Relaxed structures from a DFT study of these cases:
- HCOOH adsorbed on bare W(110)
- the reaction HCOOH → CHO2* + H* (by C-H scission) on bare W(110)
- the reaction HCOOH → O2CH* + H* (by O-H scission) on bare W(110)

They can include metastable forms and reference structures, such as a clean host or a free molecule. Learned potentials proposed many of the starting structures, and made any amorphous part.

A slab (CH2O2W64), relaxed in r2SCAN+rVV10 with the first 32 atoms held:
69
Lattice="10.9511 0 0 -3.6504 10.3248 0 0 0 25" pbc="T T F"
W 0.913 1.291 6
W 3.65 1.291 6
W 6.388 1.291 6
W 9.126 1.291 6
W 0 3.872 6
W 2.738 3.872 6
W 5.476 3.872 6
W 8.213 3.872 6
W -0.913 6.453 6
W 1.825 6.453 6
W 4.563 6.453 6
W 7.301 6.453 6
W -1.825 9.034 6
W 0.913 9.034 6
W 3.65 9.034 6
W 6.388 9.034 6
W 0 0 8.235
W 2.738 0 8.235
W 5.476 0 8.235
W 8.213 0 8.235
W -0.913 2.581 8.235
W 1.825 2.581 8.235
W 4.563 2.581 8.235
W 7.301 2.581 8.235
W -1.825 5.162 8.235
W 0.913 5.162 8.235
W 3.65 5.162 8.235
W 6.388 5.162 8.235
W -2.738 7.744 8.235
W 0 7.744 8.235
W 2.738 7.744 8.235
W 5.476 7.744 8.235
W 7.323 6.48 10.433
W 0.903 1.29 10.477
W 3.631 1.275 10.454
W 6.379 1.301 10.489
W 9.113 1.302 10.479
W -0.002 3.87 10.476
W 2.742 3.867 10.495
W 5.467 3.876 10.506
W 8.202 3.879 10.493
W 1.842 6.439 10.483
W 4.569 6.446 10.488
W -0.906 6.452 10.475
W -1.823 9.038 10.478
W 0.913 9.028 10.476
W 3.651 9.036 10.467
W 6.385 9.041 10.474
W 8.182 0.018 12.636
W 10.942 0.007 12.643
W 1.818 2.56 12.637
W 10.012 2.59 12.644
W 0.924 5.143 12.643
W -1.818 5.167 12.637
W -2.733 7.748 12.619
W -0.004 7.736 12.641
W 2.761 7.733 12.636
W 5.482 7.765 12.625
W -0.924 10.322 12.633
W 1.815 10.283 12.618
W 4.513 2.513 12.667
W 7.289 2.556 12.71
W 6.427 5.252 12.67
W 3.609 5.184 12.762
O 5.819 3.059 14.234
C 5.749 4.447 14.59
O 4.347 4.786 14.816
H 3.899 4.104 15.342
H 6.283 4.584 15.533

A slab (CH2O2W64), relaxed in r2SCAN+rVV10 with the first 32 atoms held:
69
Lattice="10.9511 0 0 -3.6504 10.3248 0 0 0 25" pbc="T T F"
W 0.913 1.291 6
W 3.65 1.291 6
W 6.388 1.291 6
W 9.126 1.291 6
W 0 3.872 6
W 2.738 3.872 6
W 5.476 3.872 6
W 8.213 3.872 6
W -0.913 6.453 6
W 1.825 6.453 6
W 4.563 6.453 6
W 7.301 6.453 6
W -1.825 9.034 6
W 0.913 9.034 6
W 3.65 9.034 6
W 6.388 9.034 6
W 0 0 8.235
W 2.738 0 8.235
W 5.476 0 8.235
W 8.213 0 8.235
W -0.913 2.581 8.235
W 1.825 2.581 8.235
W 4.563 2.581 8.235
W 7.301 2.581 8.235
W -1.825 5.162 8.235
W 0.913 5.162 8.235
W 3.65 5.162 8.235
W 6.388 5.162 8.235
W -2.738 7.744 8.235
W 0 7.744 8.235
W 2.738 7.744 8.235
W 5.476 7.744 8.235
W 0.902 1.291 10.478
W 3.638 1.276 10.459
W 6.381 1.299 10.485
W 9.11 1.303 10.482
W 0 3.872 10.477
W 2.751 3.867 10.498
W 5.478 3.873 10.497
W 8.207 3.88 10.488
W 1.84 6.438 10.481
W 4.572 6.444 10.49
W -0.902 6.451 10.479
W 7.321 6.47 10.45
W -1.823 9.036 10.48
W 0.914 9.024 10.473
W 3.65 9.034 10.467
W 6.385 9.043 10.477
W 8.182 0.029 12.642
W 10.944 0.005 12.647
W 1.79 2.562 12.625
W 10.004 2.59 12.643
W 0.945 5.145 12.646
W -1.816 5.167 12.636
W -2.731 7.747 12.632
W 0.008 7.729 12.641
W 2.774 7.726 12.638
W 5.486 7.798 12.615
W -0.936 10.302 12.626
W 1.824 10.277 12.62
W 4.507 2.45 12.691
W 7.247 2.602 12.711
W 3.67 5.178 12.705
W 6.444 5.246 12.664
O 5.27 4.786 14.306
C 5.812 3.484 14.458
O 4.696 2.619 14.855
H 4.018 3.165 15.291
H 6.537 3.471 15.277

A slab (CH2O2W64), relaxed in r2SCAN+rVV10 with the first 32 atoms held:
69
Lattice="10.9511 0 0 -3.6504 10.3248 0 0 0 25" pbc="T T F"
W 0.913 1.291 6
W 3.65 1.291 6
W 6.388 1.291 6
W 9.126 1.291 6
W 0 3.872 6
W 2.738 3.872 6
W 5.476 3.872 6
W 8.213 3.872 6
W -0.913 6.453 6
W 1.825 6.453 6
W 4.563 6.453 6
W 7.301 6.453 6
W -1.825 9.034 6
W 0.913 9.034 6
W 3.65 9.034 6
W 6.388 9.034 6
W 0 0 8.235
W 2.738 0 8.235
W 5.476 0 8.235
W 8.213 0 8.235
W -0.913 2.581 8.235
W 1.825 2.581 8.235
W 4.563 2.581 8.235
W 7.301 2.581 8.235
W -1.825 5.162 8.235
W 0.913 5.162 8.235
W 3.65 5.162 8.235
W 6.388 5.162 8.235
W -2.738 7.744 8.235
W 0 7.744 8.235
W 2.738 7.744 8.235
W 5.476 7.744 8.235
W -0.022 3.845 10.433
W 0.916 1.283 10.473
W 3.649 1.288 10.467
W 6.388 1.297 10.476
W 9.124 1.286 10.478
W 2.732 3.878 10.488
W 5.458 3.885 10.482
W 8.206 3.873 10.475
W -0.901 6.446 10.493
W 1.834 6.449 10.505
W 4.559 6.458 10.495
W 7.303 6.455 10.476
W -1.813 9.022 10.478
W 0.922 9.024 10.489
W 3.67 9.049 10.454
W 6.398 9.034 10.477
W 5.486 0.042 12.618
W 8.224 0.003 12.633
W 1.819 2.559 12.625
W 4.54 2.591 12.635
W 7.305 2.589 12.641
W 10.034 2.575 12.619
W 6.377 5.181 12.643
W 9.12 5.158 12.637
W -2.71 7.735 12.644
W 5.484 7.763 12.636
W -3.641 10.317 12.642
W -0.882 10.307 12.636
W 0.875 5.074 12.67
W 0.013 7.77 12.71
W 2.788 7.811 12.666
W 3.691 5.141 12.762
O 1.481 7.264 14.232
C 1.551 5.876 14.592
O 2.953 5.538 14.816
H 3.399 6.218 15.347
H 1.018 5.743 15.536

A slab (CH2O2W64), relaxed in r2SCAN+rVV10 with the first 32 atoms held:
69
Lattice="10.9511 0 0 -3.6504 10.3248 0 0 0 25" pbc="T T F"
W 0.913 1.291 6
W 3.65 1.291 6
W 6.388 1.291 6
W 9.126 1.291 6
W 0 3.872 6
W 2.738 3.872 6
W 5.476 3.872 6
W 8.213 3.872 6
W -0.913 6.453 6
W 1.825 6.453 6
W 4.563 6.453 6
W 7.301 6.453 6
W -1.825 9.034 6
W 0.913 9.034 6
W 3.65 9.034 6
W 6.388 9.034 6
W 0 0 8.235
W 2.738 0 8.235
W 5.476 0 8.235
W 8.213 0 8.235
W -0.913 2.581 8.235
W 1.825 2.581 8.235
W 4.563 2.581 8.235
W 7.301 2.581 8.235
W -1.825 5.162 8.235
W 0.913 5.162 8.235
W 3.65 5.162 8.235
W 6.388 5.162 8.235
W -2.738 7.744 8.235
W 0 7.744 8.235
W 2.738 7.744 8.235
W 5.476 7.744 8.235
W 0.911 1.288 10.481
W 3.651 1.287 10.478
W 6.388 1.293 10.471
W 9.123 1.294 10.478
W -0.004 3.874 10.477
W 2.729 3.863 10.462
W 5.455 3.88 10.486
W 8.208 3.876 10.47
W 1.839 6.437 10.487
W -0.914 6.452 10.47
W 4.567 6.452 10.49
W 7.294 6.46 10.48
W -1.824 9.036 10.479
W 0.914 9.033 10.472
W 3.658 9.029 10.483
W 6.388 9.043 10.471
W 0.001 0.009 12.634
W 2.737 0.005 12.642
W 5.477 0.001 12.643
W 8.213 0.014 12.632
W 1.819 2.586 12.63
W 4.559 2.562 12.62
W 7.29 2.593 12.633
W 10.029 2.588 12.64
W 0.901 5.156 12.628
W 6.384 5.17 12.647
W 9.109 5.171 12.633
W -0.007 7.739 12.641
W -2.716 7.751 12.624
W 2.694 7.772 12.61
W 5.479 7.79 12.72
W 3.629 5.145 12.825
C 5.203 5.855 14.512
O 3.919 5.471 14.767
O 5.381 7.275 14.859
H 5.943 5.29 15.113
H 4.591 7.562 15.344

A slab (CH2O2W64), relaxed in r2SCAN+rVV10 with the first 32 atoms held:
69
Lattice="10.9511 0 0 -3.6504 10.3248 0 0 0 25" pbc="T T F"
W 0.913 1.291 6
W 3.65 1.291 6
W 6.388 1.291 6
W 9.126 1.291 6
W 0 3.872 6
W 2.738 3.872 6
W 5.476 3.872 6
W 8.213 3.872 6
W -0.913 6.453 6
W 1.825 6.453 6
W 4.563 6.453 6
W 7.301 6.453 6
W -1.825 9.034 6
W 0.913 9.034 6
W 3.65 9.034 6
W 6.388 9.034 6
W 0 0 8.235
W 2.738 0 8.235
W 5.476 0 8.235
W 8.213 0 8.235
W -0.913 2.581 8.235
W 1.825 2.581 8.235
W 4.563 2.581 8.235
W 7.301 2.581 8.235
W -1.825 5.162 8.235
W 0.913 5.162 8.235
W 3.65 5.162 8.235
W 6.388 5.162 8.235
W -2.738 7.744 8.235
W 0 7.744 8.235
W 2.738 7.744 8.235
W 5.476 7.744 8.235
W 0.902 1.284 10.46
W 3.63 1.304 10.49
W 6.379 1.295 10.474
W 9.125 1.291 10.472
W 0.013 3.859 10.485
W 2.743 3.862 10.496
W 5.475 3.877 10.472
W 8.214 3.872 10.47
W -0.912 6.453 10.474
W 1.826 6.454 10.479
W 4.559 6.46 10.473
W 7.302 6.455 10.48
W -1.823 9.035 10.48
W 0.914 9.036 10.474
W 3.648 9.037 10.479
W 6.384 9.03 10.483
W 8.207 0.004 12.64
W 10.943 0.001 12.628
W -0.911 2.576 12.627
W 7.31 2.596 12.621
W 0.87 5.202 12.62
W 6.418 5.174 12.626
W 9.119 5.16 12.646
W -0.006 7.742 12.643
W 2.731 7.744 12.644
W 5.468 7.743 12.642
W 8.206 7.743 12.646
W -0.918 10.313 12.615
W 1.826 10.316 12.627
W 4.599 2.597 12.687
W 3.644 5.184 12.656
W 1.801 2.576 12.814
C 3.322 3.55 14.439
O 2.148 2.946 14.734
O 4.41 2.736 14.946
H 3.393 4.587 14.866
H 5.158 3.319 15.161

A slab (CH2O2W64), relaxed in r2SCAN+rVV10 with the first 32 atoms held:
69
Lattice="10.9511 0 0 -3.6504 10.3248 0 0 0 25" pbc="T T F"
W 0.913 1.291 6
W 3.65 1.291 6
W 6.388 1.291 6
W 9.126 1.291 6
W 0 3.872 6
W 2.738 3.872 6
W 5.476 3.872 6
W 8.213 3.872 6
W -0.913 6.453 6
W 1.825 6.453 6
W 4.563 6.453 6
W 7.301 6.453 6
W -1.825 9.034 6
W 0.913 9.034 6
W 3.65 9.034 6
W 6.388 9.034 6
W 0 0 8.235
W 2.738 0 8.235
W 5.476 0 8.235
W 8.213 0 8.235
W -0.913 2.581 8.235
W 1.825 2.581 8.235
W 4.563 2.581 8.235
W 7.301 2.581 8.235
W -1.825 5.162 8.235
W 0.913 5.162 8.235
W 3.65 5.162 8.235
W 6.388 5.162 8.235
W -2.738 7.744 8.235
W 0 7.744 8.235
W 2.738 7.744 8.235
W 5.476 7.744 8.235
W 0.914 1.292 10.48
W 3.652 1.28 10.473
W 6.387 1.29 10.467
W 9.123 1.3 10.477
W -0.011 3.872 10.478
W 2.725 3.858 10.459
W 5.469 3.88 10.485
W 8.197 3.884 10.482
W 1.839 6.448 10.498
W -0.913 6.454 10.477
W 4.566 6.454 10.497
W 7.294 6.461 10.489
W -1.815 9.032 10.479
W 0.928 9.019 10.481
W 3.659 9.026 10.49
W 6.409 9.051 10.45
W 0.007 0.004 12.631
W 8.224 0.055 12.615
W 4.561 2.533 12.619
W 1.802 2.558 12.626
W 7.27 2.609 12.642
W 10.031 2.587 12.647
W 0.878 5.144 12.626
W 9.091 5.171 12.643
W -2.729 7.747 12.635
W 0.033 7.726 12.647
W -0.905 10.31 12.641
W 1.861 10.307 12.638
W 3.595 5.032 12.691
W 6.334 5.182 12.711
W 2.757 7.76 12.705
W 5.53 7.827 12.664
O 4.358 7.365 14.307
C 4.899 6.063 14.458
O 3.783 5.198 14.855
H 3.105 5.745 15.289
H 5.626 6.049 15.277

A slab (CH2O2W64), relaxed in r2SCAN+rVV10 with the first 32 atoms held:
69
Lattice="10.9511 0 0 -3.6504 10.3248 0 0 0 25" pbc="T T F"
W 0.913 1.291 6
W 3.65 1.291 6
W 6.388 1.291 6
W 9.126 1.291 6
W 0 3.872 6
W 2.738 3.872 6
W 5.476 3.872 6
W 8.213 3.872 6
W -0.913 6.453 6
W 1.825 6.453 6
W 4.563 6.453 6
W 7.301 6.453 6
W -1.825 9.034 6
W 0.913 9.034 6
W 3.65 9.034 6
W 6.388 9.034 6
W 0 0 8.235
W 2.738 0 8.235
W 5.476 0 8.235
W 8.213 0 8.235
W -0.913 2.581 8.235
W 1.825 2.581 8.235
W 4.563 2.581 8.235
W 7.301 2.581 8.235
W -1.825 5.162 8.235
W 0.913 5.162 8.235
W 3.65 5.162 8.235
W 6.388 5.162 8.235
W -2.738 7.744 8.235
W 0 7.744 8.235
W 2.738 7.744 8.235
W 5.476 7.744 8.235
W 7.324 6.485 10.43
W 0.903 1.293 10.477
W 3.635 1.279 10.46
W 6.38 1.298 10.496
W 9.114 1.302 10.481
W -0.001 3.869 10.481
W 2.748 3.865 10.488
W 5.478 3.867 10.486
W 8.207 3.878 10.494
W 1.837 6.444 10.481
W 4.571 6.449 10.484
W -0.905 6.451 10.483
W -1.822 9.04 10.481
W 0.919 9.026 10.478
W 3.651 9.034 10.471
W 6.384 9.042 10.472
W 2.731 0.002 12.628
W 8.184 0.01 12.637
W 10.943 0.004 12.637
W 1.829 2.569 12.646
W 10.019 2.592 12.646
W 0.949 5.138 12.639
W 2.743 7.715 12.64
W 5.473 7.753 12.629
W 8.196 7.755 12.63
W 1.816 10.26 12.623
W 4.517 2.542 12.679
W 7.302 2.548 12.715
W 3.658 5.141 12.688
W -1.809 5.152 12.659
W 6.416 5.244 12.663
W 0.006 7.729 12.664
H -1.466 6.858 13.731
C 5.422 4.221 14.216
O 5.821 2.9 14.315
O 4.734 4.659 15.308
H 4.436 3.888 15.82

A slab (CH2O2W64), relaxed in r2SCAN+rVV10 with the first 32 atoms held:
69
Lattice="10.9511 0 0 -3.6504 10.3248 0 0 0 25" pbc="T T F"
W 0.913 1.291 6
W 3.65 1.291 6
W 6.388 1.291 6
W 9.126 1.291 6
W 0 3.872 6
W 2.738 3.872 6
W 5.476 3.872 6
W 8.213 3.872 6
W -0.913 6.453 6
W 1.825 6.453 6
W 4.563 6.453 6
W 7.301 6.453 6
W -1.825 9.034 6
W 0.913 9.034 6
W 3.65 9.034 6
W 6.388 9.034 6
W 0 0 8.235
W 2.738 0 8.235
W 5.476 0 8.235
W 8.213 0 8.235
W -0.913 2.581 8.235
W 1.825 2.581 8.235
W 4.563 2.581 8.235
W 7.301 2.581 8.235
W -1.825 5.162 8.235
W 0.913 5.162 8.235
W 3.65 5.162 8.235
W 6.388 5.162 8.235
W -2.738 7.744 8.235
W 0 7.744 8.235
W 2.738 7.744 8.235
W 5.476 7.744 8.235
W 0.906 1.289 10.477
W 3.64 1.272 10.452
W 6.375 1.304 10.482
W 9.114 1.299 10.478
W 0.002 3.874 10.478
W 2.759 3.859 10.514
W 5.475 3.878 10.504
W 8.207 3.88 10.484
W 1.834 6.44 10.477
W 4.574 6.447 10.487
W -0.904 6.451 10.475
W 7.318 6.463 10.458
W -1.825 9.031 10.479
W 0.914 9.024 10.47
W 3.65 9.035 10.466
W 6.388 9.042 10.48
W 0.002 0.007 12.642
W 8.19 0.032 12.637
W 1.797 2.539 12.645
W 10.007 2.593 12.634
W -1.814 5.165 12.636
W -2.734 7.744 12.631
W 0.014 7.726 12.637
W 2.764 7.731 12.631
W 5.487 7.797 12.609
W -0.928 10.304 12.619
W 1.82 10.288 12.615
W 7.275 2.613 12.673
W 0.93 5.158 12.652
W 3.676 5.23 12.724
W 6.433 5.22 12.686
W 4.552 2.436 12.78
H 2.198 4.246 13.746
O 5.215 4.923 14.316
C 5.595 3.561 14.489
O 4.502 2.779 14.709
H 6.368 3.451 15.254
